Relaxed point defects in MgAl6GeN8 (P21)

Each is one defect in a periodic cell, named by the atoms that it adds and removes. Nearby atoms may have rearranged, and its site needn't be the most stable one. Unless it was free, the lattice is the bulk crystal's, which may come from another functional.

One N vacancy (Al96Ge16Mg16N127, charge -1), loosely relaxed in HSE06:
255
Lattice="6.2874 -10.0487 0.0033 6.2874 10.0487 0.0033 0.182 0 21.6941" pbc="T T T"
N 6.854 1.884 0.34
N 7.024 -8.15 0.384
N 6.986 -3.151 0.384
Ge 7.056 0.06 0.443
Ge 7.053 5.023 0.429
N 6.991 6.885 0.375
Mg 3.914 -5.05 0.525
Ge 7.092 -4.997 0.462
Mg 10.217 -0.009 0.528
Ge 0.812 0.055 0.465
N 4.011 -3.001 0.583
N 10.299 -2.965 0.579
Mg 3.989 0.165 0.572
N 10.292 2.05 0.565
Mg 3.944 5.02 0.553
Mg 7.152 -7.547 2.333
N 7.16 -5.46 2.295
Mg 7.139 -2.518 2.307
N 0.878 -0.449 2.286
N 7.156 -0.432 2.28
Ge 3.892 2.445 2.336
Mg 7.056 2.495 2.277
N 7.155 4.583 2.276
Mg 7.139 7.506 2.304
Ge 4.02 -2.466 2.381
Ge 10.311 -2.479 2.395
Ge 10.296 2.549 2.382
N 3.998 -5.641 2.472
N 3.993 -0.606 2.476
N 10.287 -0.614 2.474
N 3.98 4.382 2.485
N 5.474 -8.145 3.318
Al 5.572 -4.995 3.26
Al 8.732 -5.013 3.282
N 2.53 -3.121 3.289
N 5.488 -3.116 3.32
N 8.812 -3.119 3.293
Al 2.425 0.036 3.302
Al 5.567 0.045 3.277
Al 8.717 0.033 3.262
Al 11.864 0.028 3.263
N 8.785 1.915 3.266
Al 5.552 5.018 3.256
Al 8.715 5.044 3.261
N 5.489 6.915 3.32
N 2.437 1.891 3.436
N 5.448 1.902 3.351
Al 5.565 -7.514 5.08
N 5.595 -5.605 5.061
N 8.705 -5.592 5.091
Al 2.452 -2.497 5.067
Al 5.564 -2.487 5.079
Al 8.736 -2.488 5.066
N 2.42 -0.6 5.086
N 5.591 -0.585 5.071
N 8.706 -0.577 5.059
N 11.884 -0.583 5.062
Al 2.432 2.547 5.131
Al 5.543 2.537 5.08
Al 8.723 2.534 5.053
N 5.59 4.445 5.07
N 8.705 4.443 5.06
Al 5.569 7.555 5.075
Al 4.006 -5.004 5.932
N 7.152 -3.089 5.934
Al 4.005 0.029 5.945
Al 10.295 0.026 5.933
N 7.148 1.933 5.933
Al 7.148 5.041 5.949
Al 4.009 5.054 5.943
N 7.154 6.951 5.934
N 7.128 -8.118 5.975
Al 7.148 -4.998 5.959
N 4.007 -3.096 5.972
N 10.294 -3.083 5.974
Al 0.863 0.022 5.957
Al 7.148 0.025 5.951
N 4 1.935 6.005
N 10.282 1.936 5.964
N 4.013 -5.602 7.735
Al 4.012 -2.487 7.747
Al 7.158 -2.486 7.733
Al 10.301 -2.485 7.75
N 0.869 -0.581 7.749
N 4.014 -0.578 7.745
N 7.159 -0.576 7.745
N 10.301 -0.573 7.737
Al 7.156 2.535 7.731
Al 10.295 2.535 7.745
N 7.158 4.447 7.745
N 4.015 4.453 7.747
Al 7.159 7.558 7.733
Al 7.148 -7.51 7.753
N 7.155 -5.597 7.754
Al 4.013 2.541 7.766
N 5.579 -8.114 8.625
Al 5.583 -4.998 8.621
Al 8.73 -4.997 8.627
N 2.439 -3.091 8.62
N 5.589 -3.088 8.62
N 8.726 -3.086 8.622
Al 2.443 0.025 8.623
Al 5.586 0.026 8.622
Al 8.731 0.025 8.622
Al 11.871 0.024 8.625
N 2.434 1.936 8.63
N 5.592 1.936 8.627
N 8.725 1.935 8.62
Al 8.73 5.047 8.622
Al 5.587 5.05 8.622
N 5.589 6.96 8.619
Al 5.591 -7.51 10.409
N 5.593 -5.599 10.413
N 8.737 -5.599 10.421
Al 2.448 -2.487 10.409
Al 5.595 -2.485 10.41
Al 8.736 -2.486 10.412
N 2.45 -0.577 10.418
N 5.595 -0.576 10.415
N 8.74 -0.576 10.417
N 11.881 -0.578 10.417
Al 2.446 2.538 10.414
Al 5.597 2.538 10.413
Al 8.736 2.536 10.409
N 5.595 4.45 10.416
N 8.74 4.448 10.417
Al 5.595 7.561 10.41
N 7.161 -8.112 11.291
Al 4.025 -4.996 11.29
Al 7.163 -4.997 11.294
N 4.022 -3.086 11.289
N 7.165 -3.087 11.294
N 10.309 -3.087 11.293
Al 0.876 0.025 11.291
Al 4.025 0.027 11.292
Al 7.167 0.026 11.295
Al 10.313 0.025 11.296
N 4.021 1.938 11.287
N 7.168 1.936 11.29
N 10.309 1.936 11.288
Al 4.025 5.051 11.292
Al 7.166 5.05 11.294
N 7.166 6.961 11.294
Al 7.169 -7.508 13.079
N 4.037 -5.597 13.08
N 7.168 -5.597 13.086
Al 4.028 -2.483 13.081
Al 7.172 -2.484 13.085
Al 10.316 -2.486 13.085
N 0.881 -0.574 13.084
N 4.033 -0.573 13.084
N 7.173 -0.574 13.087
N 10.324 -0.576 13.087
Al 4.027 2.54 13.078
Al 7.178 2.54 13.079
Al 10.321 2.541 13.075
N 4.033 4.451 13.083
N 7.173 4.452 13.086
Al 7.172 7.564 13.084
N 5.603 1.94 13.946
N 8.757 1.94 13.948
N 5.601 -8.109 13.96
Al 5.602 -4.995 13.973
Al 8.745 -4.994 13.954
N 2.457 -3.081 13.965
N 5.601 -3.084 13.964
N 8.744 -3.084 13.968
Al 2.458 0.031 13.951
Al 5.602 0.03 13.969
Al 8.751 0.03 13.954
Al 11.889 0.027 13.978
N 2.451 1.941 13.952
Al 5.602 5.052 13.969
Al 8.752 5.058 13.95
N 5.601 6.964 13.963
N 8.75 -5.594 15.73
N 2.465 -0.569 15.73
N 8.761 -0.575 15.731
Al 2.457 2.545 15.749
Al 5.617 2.537 15.738
Al 8.771 2.548 15.738
N 8.764 4.459 15.724
Al 5.611 -7.509 15.751
N 5.606 -5.598 15.774
Al 2.464 -2.476 15.764
Al 5.608 -2.483 15.756
Al 8.75 -2.481 15.768
N 5.607 -0.574 15.77
N 11.894 -0.574 15.781
N 5.609 4.452 15.77
Al 5.607 7.566 15.755
N 7.164 -8.11 16.641
Al 4.024 -4.99 16.637
Al 7.195 -4.994 16.629
N 4.049 -3.082 16.642
N 7.164 -3.089 16.646
N 10.336 -3.087 16.642
Al 0.909 0.032 16.629
Al 4.022 0.035 16.629
Al 7.2 0.035 16.616
Al 10.309 0.029 16.642
N 4.041 1.937 16.589
N 7.2 1.938 16.581
N 10.345 1.939 16.638
Al 4.02 5.054 16.631
Al 7.202 5.067 16.611
N 7.167 6.972 16.643
Al 7.195 -7.501 18.445
N 3.953 -5.618 18.411
N 7.271 -5.624 18.387
Al 4.034 -2.473 18.437
Al 7.183 -2.485 18.449
Al 10.318 -2.49 18.44
N 0.991 -0.599 18.392
N 3.947 -0.597 18.405
N 7.276 -0.613 18.371
N 10.233 -0.607 18.416
Al 4.058 2.541 18.379
Al 10.335 2.549 18.436
Al 7.23 2.564 18.366
N 3.94 4.427 18.399
N 7.297 4.447 18.357
Al 7.186 7.569 18.449
N 2.475 -3.107 19.246
N 8.757 -3.134 19.242
N 2.489 1.914 19.205
N 8.774 1.905 19.21
N 5.671 2.084 19.191
Ge 8.746 -5 19.331
Ge 8.733 0.049 19.307
Ge 2.467 0.063 19.315
Ge 8.745 5.075 19.321
N 5.606 -7.97 19.415
Mg 5.623 -5.027 19.4
N 5.592 -2.948 19.419
Mg 5.628 0.027 19.374
Mg 11.909 -0.004 19.398
Mg 5.629 4.989 19.381
N 5.594 7.097 19.413
N 8.769 -5.517 21.145
N 8.742 -0.444 21.12
Ge 5.472 2.468 21.08
N 8.744 4.542 21.115
Mg 2.563 -2.475 21.192
Mg 8.833 -2.504 21.178
N 2.521 -0.385 21.154
Mg 2.683 2.468 21.19
Mg 8.767 2.486 21.171
Ge 5.688 7.57 21.248
Ge 5.695 -7.497 21.25
N 5.783 -5.657 21.316
Ge 5.668 -2.475 21.257
N 5.756 -0.636 21.309
N 12.089 -0.63 21.317
N 5.749 4.355 21.29
